Relaxed structures from a DFT study of In on N's site in free-standing monolayer h-BN

They can include metastable forms and reference structures, such as a clean host or a free molecule. Learned potentials proposed many of the starting structures, and made any amorphous part.

A slab (B81InN80, charge +1, net moment 1 μB), relaxed in rev-vdW-DF2:
162
Lattice="22.5838 0 0 -11.2919 19.5581 0 0 0 16" pbc="T T F"
B 22.518 0.076 6.644
B 21.362 2.076 6.64
N 17.578 5.78 6.641
B -3.749 6.496 6.638
B 16.318 6.514 6.641
N -3.754 7.946 6.63
N 16.318 7.961 6.631
B -5.012 8.682 6.625
B -2.505 8.679 6.637
B 15.061 8.692 6.634
N -5.017 10.134 6.622
N -2.509 10.128 6.636
N 12.55 10.146 6.646
N 15.058 10.142 6.626
B -6.272 10.866 6.621
B -3.764 10.86 6.628
B 13.803 10.87 6.631
N -6.279 12.319 6.621
N -3.769 12.311 6.632
N 11.293 12.324 6.647
N 13.799 12.324 6.625
B -7.533 13.049 6.622
B -5.023 13.041 6.629
B -2.514 13.036 6.646
B 12.546 13.048 6.633
N -7.542 14.507 6.628
N -5.029 14.494 6.639
N 12.54 14.506 6.633
B -8.795 15.236 6.634
B -6.282 15.222 6.64
B 11.288 15.223 6.647
B 7.526 0.004 6.739
B 10.034 0.001 6.718
B 12.541 -0.001 6.704
N 12.547 1.449 6.707
N 15.058 1.446 6.695
N 17.571 1.442 6.695
N 20.091 1.425 6.697
N 10.038 1.451 6.731
B 11.294 2.175 6.719
B 13.801 2.173 6.697
B 16.309 2.169 6.686
B 18.819 2.163 6.686
N -1.2 3.529 6.686
N 11.297 3.624 6.718
N 13.808 3.621 6.689
N 16.321 3.615 6.671
N 18.84 3.6 6.662
B -2.483 4.3 6.659
B 12.552 4.348 6.697
B 15.061 4.344 6.672
B 17.573 4.337 6.656
B 10.044 4.35 6.734
N -2.487 5.75 6.653
N 0.008 5.767 6.732
N 10.044 5.798 6.725
N 12.554 5.796 6.686
N 15.065 5.791 6.658
B -1.246 6.5 6.671
B 8.792 6.524 6.738
B 11.299 6.523 6.698
B 13.807 6.52 6.664
N -1.25 7.946 6.657
N 1.257 7.955 6.721
N 6.279 7.971 6.748
N 8.789 7.972 6.72
N 11.298 7.972 6.683
N 13.808 7.968 6.651
B 0.002 8.682 6.68
B 2.513 8.688 6.725
B 5.025 8.694 6.738
B 7.535 8.696 6.723
B 10.044 8.697 6.692
B 12.552 8.696 6.659
N -0.001 10.129 6.669
N 2.509 10.134 6.702
N 5.021 10.14 6.714
N 7.532 10.144 6.703
N 10.042 10.146 6.677
B -1.256 10.858 6.651
B 1.253 10.859 6.682
B 3.764 10.862 6.702
B 6.276 10.866 6.702
B 8.787 10.869 6.684
B 11.296 10.87 6.655
N -1.259 12.307 6.653
N 1.251 12.307 6.677
N 3.762 12.31 6.691
N 6.274 12.315 6.691
N 8.785 12.32 6.674
B -0.005 13.033 6.667
B 2.505 13.033 6.684
B 5.016 13.034 6.69
B 7.528 13.038 6.681
B 10.038 13.044 6.659
N -2.518 14.486 6.657
N -0.006 14.483 6.673
N 2.504 14.483 6.684
N 5.015 14.484 6.688
N 7.527 14.49 6.682
N 10.037 14.499 6.66
B -3.771 15.214 6.657
B -1.261 15.21 6.671
B 1.248 15.208 6.682
B 3.757 15.206 6.688
B 6.267 15.205 6.688
B 8.779 15.212 6.676
N -8.81 16.702 6.652
N -6.29 16.676 6.663
N -3.775 16.665 6.679
N -1.262 16.66 6.687
N 1.248 16.658 6.69
N 3.758 16.657 6.693
N 6.267 16.656 6.694
N 8.78 16.669 6.689
N 11.284 16.689 6.656
B -10.064 17.431 6.657
B -7.54 17.402 6.675
B -5.027 17.391 6.69
B -2.516 17.386 6.694
B -0.007 17.384 6.694
B 2.501 17.382 6.694
B 5.008 17.379 6.695
B 7.515 17.373 6.694
B 10.029 17.39 6.683
N -5.029 18.842 6.733
N -2.516 18.836 6.717
N -0.005 18.833 6.706
N 2.504 18.832 6.699
N 5.011 18.83 6.699
N 7.514 18.825 6.699
N -10.089 18.927 6.686
N -7.548 18.854 6.74
N 10.026 18.86 6.699
B 8.748 19.537 6.693
B 3.755 19.556 6.698
B 6.256 19.552 6.698
B 2.503 0.024 6.796
B 5.016 0.009 6.769
N 5.018 1.457 6.821
N 7.528 1.453 6.765
B 6.282 2.18 6.801
B 8.787 2.177 6.752
N 6.28 3.627 6.818
N 8.788 3.625 6.758
B 0.019 4.329 6.791
B 5.035 4.355 6.847
B 7.539 4.352 6.782
N 2.516 5.79 6.812
N 5.027 5.798 6.812
N 7.536 5.799 6.771
B 1.262 6.512 6.758
B 3.775 6.523 6.791
B 6.284 6.525 6.777
N 3.768 7.965 6.751
B 3.781 2.186 6.899
N 3.774 3.627 6.912
B 2.53 4.354 6.894
N 2.509 1.456 6.98
N 1.261 3.617 6.976
B 1.32 2.21 7.211
In -0.002 1.524 9.379

A slab (B81InN80), relaxed in r2SCAN+rVV10:
162
Lattice="22.4948 0 0 -11.2474 19.4811 0 0 0 16" pbc="T T F"
B 22.374 0.19 6.613
B 21.348 1.966 6.615
N -1.16 3.468 6.644
B -2.432 4.24 6.645
N -2.458 5.703 6.631
N 17.521 5.748 6.649
B -3.713 6.449 6.626
N -3.729 7.903 6.612
N 16.261 7.926 6.634
B -4.98 8.641 6.614
B -2.485 8.633 6.631
B 15.01 8.658 6.65
N -4.992 10.091 6.606
N -2.495 10.083 6.635
N 15.003 10.105 6.628
B -6.243 10.826 6.61
B -3.745 10.815 6.62
B 13.753 10.836 6.647
N -6.254 12.277 6.605
N -3.754 12.264 6.629
N 13.745 12.285 6.63
B -7.505 13.013 6.611
B -5.004 12.996 6.619
N -5.012 14.444 6.635
N -7.518 14.466 6.61
N 12.488 14.465 6.645
B -8.769 15.206 6.623
B -6.263 15.178 6.629
N -8.787 16.666 6.63
B -10.041 17.421 6.644
N -10.074 18.907 6.644
N 18.782 3.573 6.695
B 17.526 4.306 6.699
N 15.014 5.766 6.711
B -1.224 6.451 6.673
B 13.762 6.493 6.726
B 16.268 6.48 6.662
N -1.237 7.903 6.662
N 13.759 7.939 6.693
B 0.006 8.637 6.723
B 12.509 8.665 6.716
N 0.001 10.085 6.718
N 12.505 10.112 6.69
B -1.249 10.81 6.679
B 11.254 10.837 6.72
N -1.255 12.257 6.693
N 11.251 12.285 6.704
B -2.505 12.985 6.669
B -0.006 12.98 6.743
B 10.001 13.007 6.75
B 12.496 13.014 6.657
N -2.51 14.431 6.694
B -3.76 15.16 6.68
B -1.259 15.151 6.744
B 11.242 15.19 6.695
N -6.271 16.624 6.661
N -3.763 16.604 6.72
N 11.235 16.645 6.692
B -5.015 17.333 6.724
B -7.523 17.361 6.672
B 4.981 0.019 6.846
B 7.488 0.008 6.834
B 9.991 0.003 6.837
N 12.5 1.444 6.85
N 20.018 1.41 6.828
B 18.768 2.143 6.808
B 13.753 2.163 6.836
B 16.257 2.156 6.83
N 11.257 3.611 6.842
N 13.76 3.607 6.802
N 16.267 3.597 6.762
B 12.509 4.331 6.807
B 15.014 4.323 6.758
N 0.018 5.726 6.773
N 10.009 5.778 6.847
N 12.511 5.775 6.776
B 1.256 6.469 6.848
B 11.26 6.499 6.797
N 1.254 7.916 6.799
N 8.759 7.944 6.844
N 11.259 7.944 6.769
B 2.501 8.646 6.832
B 10.008 8.667 6.794
N 2.499 10.091 6.808
N 7.505 10.108 6.834
N 10.006 10.112 6.77
B 1.248 10.811 6.766
B 3.748 10.817 6.831
B 6.252 10.825 6.842
B 8.755 10.833 6.798
N 1.244 12.257 6.773
N 3.745 12.26 6.831
N 6.25 12.268 6.84
N 8.753 12.278 6.792
B 2.493 12.98 6.813
B 4.995 12.983 6.847
B 7.5 12.994 6.827
N -0.009 14.426 6.765
N 2.491 14.424 6.831
N 7.498 14.437 6.848
N 9.999 14.454 6.755
B 1.24 15.147 6.811
B 8.746 15.166 6.823
N -1.261 16.596 6.776
N 1.24 16.591 6.834
B -2.511 17.321 6.77
B -0.01 17.316 6.817
B 9.99 17.348 6.805
N -7.529 18.799 6.771
N -5.014 18.774 6.799
N -2.509 18.765 6.813
N -0.007 18.76 6.838
N 9.979 18.797 6.826
B 12.491 0 6.855
B 2.466 0.059 6.857
N 9.998 1.447 6.858
N 15.002 1.44 6.855
N 17.507 1.433 6.867
N 7.496 1.45 6.887
B 6.248 2.173 6.943
B 8.749 2.17 6.883
B 11.25 2.167 6.851
N 8.756 3.613 6.898
B 0.033 4.271 6.859
B 7.507 4.335 6.937
B 10.007 4.334 6.863
N 7.509 5.779 6.924
B 3.755 6.49 6.942
B 6.258 6.499 6.935
B 8.759 6.501 6.872
N 3.754 7.932 6.884
N 6.257 7.941 6.893
B 5.003 8.657 6.877
B 7.507 8.664 6.857
N 5.002 10.101 6.851
N 4.992 14.426 6.867
B 3.74 15.146 6.864
B 6.241 15.148 6.878
N 3.739 16.59 6.885
N 6.237 16.588 6.909
N 8.744 16.61 6.862
B 2.49 17.313 6.867
B 4.988 17.31 6.908
B 7.484 17.308 6.906
N 7.474 18.746 6.922
N 2.492 18.757 6.873
N 4.987 18.754 6.912
B 3.741 19.478 6.884
B 6.234 19.474 6.909
B 8.71 19.459 6.872
N 4.993 1.456 6.951
N 6.257 3.615 6.986
B 5.008 4.335 7.035
N 2.507 5.762 6.953
N 5.009 5.776 6.985
B 3.748 2.175 7.081
N 3.761 3.615 7.124
B 2.507 4.324 7.083
N 2.492 1.457 7.177
N 1.257 3.595 7.18
B 1.278 2.181 7.531
In -0.167 1.323 9.395

A slab (B81InN80), relaxed in rev-vdW-DF2:
162
Lattice="22.5838 0 0 -11.2919 19.5581 0 0 0 16" pbc="T T F"
B 22.462 0.194 6.597
B 21.436 1.97 6.59
N -1.167 3.48 6.616
B -2.442 4.255 6.62
N -2.47 5.725 6.612
N 17.589 5.769 6.627
B -3.729 6.474 6.61
B -1.231 6.476 6.646
B 16.331 6.505 6.638
N -3.745 7.933 6.604
N -1.244 7.934 6.637
N 16.324 7.956 6.623
B -5.002 8.674 6.61
B -2.497 8.666 6.616
B 15.068 8.691 6.638
N -5.014 10.13 6.607
N -2.507 10.122 6.621
N 15.06 10.144 6.63
B -6.269 10.868 6.614
B -3.761 10.856 6.613
B -1.256 10.852 6.649
B 13.806 10.877 6.648
N -6.281 12.324 6.61
N -3.771 12.31 6.617
N 13.798 12.332 6.638
B -5.026 13.045 6.612
B -2.516 13.035 6.638
B -7.536 13.063 6.618
N -7.549 14.521 6.611
N -5.034 14.499 6.616
N -2.521 14.487 6.648
B -6.29 15.235 6.614
B -3.777 15.218 6.639
B -8.805 15.265 6.623
N -8.824 16.73 6.62
N -6.298 16.687 6.63
B -7.554 17.426 6.644
B -10.083 17.488 6.633
N -10.117 18.98 6.62
B 7.516 0.006 6.746
B 10.029 0.001 6.734
N 12.547 1.448 6.75
N 10.036 1.451 6.748
B 11.293 2.174 6.745
N 11.299 3.624 6.74
N 13.812 3.619 6.724
N 16.33 3.61 6.715
N 18.855 3.586 6.668
B 12.557 4.346 6.722
B 15.072 4.339 6.701
B 17.595 4.322 6.667
N 0.016 5.748 6.735
N 12.558 5.796 6.706
N 15.072 5.788 6.668
B 11.303 6.523 6.725
B 13.815 6.518 6.678
N 1.257 7.947 6.75
N 11.302 7.974 6.716
N 13.812 7.969 6.664
B 0.004 8.67 6.686
B 10.046 8.7 6.741
B 12.557 8.699 6.685
N -0.001 10.124 6.679
N 10.044 10.151 6.737
N 12.553 10.151 6.677
B 1.251 10.853 6.716
B 11.297 10.879 6.705
N -1.261 12.304 6.656
N 1.248 12.304 6.718
N 11.294 12.332 6.702
B -0.008 13.03 6.691
B 10.039 13.057 6.744
B 12.544 13.064 6.663
N -0.01 14.481 6.701
N 12.536 14.521 6.651
B -1.266 15.209 6.68
B 1.244 15.206 6.74
B 11.285 15.25 6.698
N -3.78 16.668 6.661
N -1.267 16.66 6.696
N 11.278 16.709 6.692
B -5.036 17.399 6.67
B -2.522 17.388 6.691
B -0.011 17.383 6.728
N -5.036 18.847 6.73
N -2.52 18.838 6.719
N -0.008 18.833 6.737
N -7.56 18.871 6.729
B 4.999 0.017 6.784
B 12.539 -0.002 6.758
B 2.474 0.055 6.815
N 15.06 1.444 6.784
N 17.575 1.438 6.829
N 20.098 1.415 6.811
N 7.524 1.455 6.789
B 18.843 2.15 6.781
B 8.782 2.177 6.775
B 13.806 2.17 6.752
B 16.321 2.163 6.777
N 8.788 3.626 6.79
B 0.031 4.288 6.818
B 10.044 4.35 6.761
B 7.534 4.351 6.836
N 7.537 5.8 6.829
N 10.047 5.799 6.757
B 1.259 6.494 6.797
B 6.281 6.523 6.848
B 8.791 6.525 6.785
N 3.767 7.962 6.815
N 6.28 7.971 6.816
N 8.791 7.974 6.773
B 2.509 8.679 6.773
B 5.021 8.69 6.808
B 7.534 8.697 6.79
N 2.507 10.13 6.752
N 5.02 10.139 6.79
N 7.533 10.147 6.783
B 3.761 10.858 6.773
B 6.275 10.867 6.791
B 8.788 10.875 6.764
N 3.759 12.308 6.776
N 6.273 12.316 6.8
N 8.786 12.326 6.773
B 2.502 13.03 6.754
B 5.013 13.034 6.801
B 7.528 13.044 6.801
N 2.5 14.48 6.767
N 5.01 14.482 6.823
N 7.526 14.494 6.829
N 10.037 14.511 6.756
B 3.754 15.205 6.807
B 6.265 15.207 6.847
B 8.779 15.226 6.817
N 1.244 16.656 6.751
N 3.752 16.654 6.823
B 2.498 17.38 6.789
B 10.029 17.418 6.804
N 2.5 18.83 6.789
N 10.019 18.873 6.824
B 3.755 19.554 6.814
N 5.011 1.46 6.877
B 6.271 2.18 6.853
N 6.28 3.627 6.89
B 5.026 4.35 6.949
N 2.516 5.782 6.89
N 5.027 5.797 6.9
B 3.769 6.513 6.869
N 6.26 16.653 6.879
N 8.778 16.676 6.858
B 5.006 17.378 6.86
B 7.512 17.376 6.889
N 5.005 18.827 6.86
N 7.502 18.82 6.903
B 6.257 19.55 6.872
B 8.744 19.537 6.861
B 3.761 2.182 7.014
N 3.775 3.627 7.049
B 2.515 4.339 7.02
N 2.501 1.462 7.124
N 1.262 3.607 7.127
B 1.282 2.187 7.472
In -0.152 1.364 9.41

A slab (B81InN80, charge -1, net moment 1 μB), relaxed in rev-vdW-DF2:
162
Lattice="22.5838 0 0 -11.2919 19.5581 0 0 0 16" pbc="T T F"
N 13.815 3.618 6.645
N 16.332 3.606 6.65
B 12.563 4.346 6.644
B 15.08 4.334 6.642
B 17.608 4.311 6.648
N 12.564 5.797 6.635
N 15.077 5.787 6.629
N 17.595 5.765 6.636
B -3.717 6.462 6.642
B 11.309 6.525 6.642
B 13.823 6.517 6.627
B 16.341 6.5 6.626
N -3.741 7.929 6.624
N -1.241 7.93 6.648
N 11.307 7.977 6.633
N 13.817 7.97 6.617
N 16.329 7.955 6.614
B -4.995 8.669 6.613
B -2.493 8.66 6.625
B 10.051 8.704 6.642
B 12.563 8.702 6.621
B 15.075 8.691 6.612
N -5.012 10.129 6.603
N -2.507 10.12 6.61
N -0.002 10.122 6.633
N 15.064 10.146 6.606
N 10.048 10.155 6.635
N 12.556 10.154 6.617
B -1.256 10.848 6.616
B 1.249 10.85 6.638
B -6.267 10.869 6.603
B -3.76 10.854 6.603
B 8.79 10.88 6.644
B 11.301 10.886 6.627
B 13.809 10.883 6.612
N -6.281 12.326 6.603
N -3.772 12.31 6.599
N -1.264 12.302 6.608
N 1.244 12.302 6.628
N 3.755 12.305 6.644
N 8.786 12.328 6.645
N 11.295 12.337 6.629
N 13.799 12.337 6.614
B -5.027 13.048 6.603
B -2.519 13.033 6.604
B -0.011 13.027 6.618
B 2.498 13.027 6.637
B -7.536 13.071 6.613
B 10.039 13.066 6.642
B 12.545 13.075 6.626
N -7.551 14.527 6.624
N -5.036 14.5 6.61
N -2.525 14.485 6.608
N -0.016 14.478 6.62
N 2.492 14.476 6.639
N 10.034 14.514 6.649
N 12.536 14.528 6.636
B -6.293 15.242 6.625
B -3.78 15.219 6.616
B -1.27 15.208 6.618
B 1.238 15.202 6.633
B -8.809 15.281 6.642
B 11.283 15.266 6.647
N -6.3 16.691 6.648
N -3.782 16.669 6.633
N -1.271 16.658 6.628
N 1.236 16.652 6.639
B -2.526 17.388 6.638
B -0.016 17.381 6.637
N -0.012 18.83 6.645
B 7.516 0.008 6.688
B 10.028 0.001 6.654
B 22.425 0.251 6.663
N 12.546 1.446 6.651
N 15.054 1.439 6.659
N 17.564 1.427 6.669
N 20.074 1.393 6.673
N 7.532 1.457 6.71
N 10.039 1.451 6.662
B 21.467 1.91 6.662
B 18.847 2.131 6.672
B 8.786 2.178 6.688
B 11.295 2.174 6.655
B 13.807 2.167 6.653
B 16.322 2.156 6.661
N -1.155 3.464 6.723
N 8.796 3.629 6.693
N 11.304 3.624 6.653
N 18.859 3.579 6.657
B -2.42 4.231 6.68
B 7.542 4.355 6.734
B 10.05 4.351 6.668
N -2.462 5.716 6.669
N 7.546 5.805 6.718
N 10.054 5.802 6.661
B -1.225 6.464 6.685
B 6.287 6.527 6.734
B 8.798 6.528 6.679
N 1.261 7.947 6.7
N 3.773 7.968 6.711
N 6.286 7.977 6.693
N 8.797 7.979 6.661
B 0.005 8.665 6.659
B 2.511 8.678 6.689
B 5.025 8.693 6.688
B 7.539 8.701 6.668
N 2.507 10.13 6.655
N 5.021 10.142 6.662
N 7.536 10.15 6.653
B 3.76 10.857 6.653
B 6.275 10.868 6.655
N 6.27 12.315 6.651
B 5.01 13.031 6.651
B 7.526 13.046 6.652
N 5.002 14.476 6.655
N 7.518 14.49 6.659
B 3.747 15.201 6.651
B 6.257 15.203 6.662
B 8.773 15.23 6.661
N 3.74 16.647 6.656
N 6.244 16.643 6.666
N -8.828 16.741 6.669
N 8.763 16.67 6.669
N 11.274 16.716 6.657
B -7.561 17.438 6.685
B -5.04 17.403 6.66
B 2.491 17.376 6.651
B 4.996 17.372 6.664
B 7.499 17.371 6.67
B 10.014 17.43 6.672
B -10.093 17.52 6.68
N -5.034 18.849 6.7
N -2.52 18.837 6.655
N 2.491 18.825 6.655
N 4.989 18.817 6.666
N 7.477 18.804 6.664
N 9.989 18.861 6.674
N -10.124 18.999 6.723
B 3.748 19.548 6.662
B 6.246 19.54 6.669
B 8.724 19.524 6.667
B 1.244 19.554 6.651
B 4.998 0.024 6.766
N 5.027 1.468 6.819
B 6.278 2.184 6.774
N 6.293 3.634 6.794
N 0.024 5.744 6.762
N 2.53 5.793 6.82
N 5.039 5.806 6.795
B 1.265 6.49 6.767
B 3.776 6.518 6.775
N -7.56 18.88 6.762
B 2.467 0.073 6.887
B 0.043 4.273 6.887
B 5.037 4.357 6.864
B 3.776 2.192 6.978
N 3.799 3.642 6.993
B 2.532 4.347 6.979
N 2.536 1.487 7.154
N 1.301 3.627 7.155
B 1.365 2.237 7.631
In -0.086 1.406 9.401
